Relaxed structures from a DFT study of the gas-phase reaction HfCpCl3 + SiH(OSiH3)3 → Hf(Si(OSiH3)3)Cl3 + CpH; second reactant: a molecular model of a hydride, surface modeled: silica

They can include metastable forms and fragments. Learned potentials proposed many of the starting structures.

The products' complex (5 C, 3 Cl, 15 H, 1 Hf, 3 O and 4 Si atoms, singlet), relaxed in ωB97X-D3(BJ):
31
pbc="F F F"
Hf -0.236 1.975 1.206
C -0.043 1.161 -3.02
H 0.584 0.668 -3.766
C -1.2 0.498 -2.33
H -2.008 0.253 -3.045
C -1.688 1.555 -1.375
H -2.588 1.468 -0.76
C -0.945 2.682 -1.559
H -1.128 3.654 -1.094
C 0.097 2.424 -2.568
H 0.853 3.15 -2.869
Cl 0.513 1.688 3.396
Cl -2.11 3.358 1.55
Cl 1.638 3.139 0.309
Si -1.292 -3.277 -0.047
H -2.023 -3.876 1.096
H -1.957 -3.653 -1.319
H 0.109 -3.768 -0.061
O -1.326 -1.625 0.036
Si -0.661 -0.606 1.137
H -0.938 -0.452 -1.84
O -0.07 -1.642 2.261
Si 1.043 -1.806 3.459
H 2.292 -1.096 3.082
H 1.329 -3.256 3.597
H 0.52 -1.278 4.739
O 0.743 0.139 0.391
Si 2.306 -0.268 -0.057
H 2.374 -1.75 -0.022
H 3.261 0.318 0.905
H 2.553 0.223 -1.429
